Relaxed surfaces of HfP4Si2 (R3m)

Miller indices refer to the conventional cell with roughly a = 3.6 Å, c = 38.8 Å. A slab's termination, or an adsorbate's site, needn't be the most stable one. Unless it was free, the lattice is the bulk crystal's, which may come from another functional.

A (0001) slab (HfP4Si2), relaxed in r2SCAN:
7
Lattice="3.6299 0 0 -1.815 3.1436 0 0 0 24.3912" pbc="T T F"
P 0 0 7.5
Si 1.815 1.048 8.451
P 1.815 1.048 10.687
Hf 0 0 12.194
P 1.815 1.048 13.703
Si 1.815 1.048 15.94
P 0 0 16.891
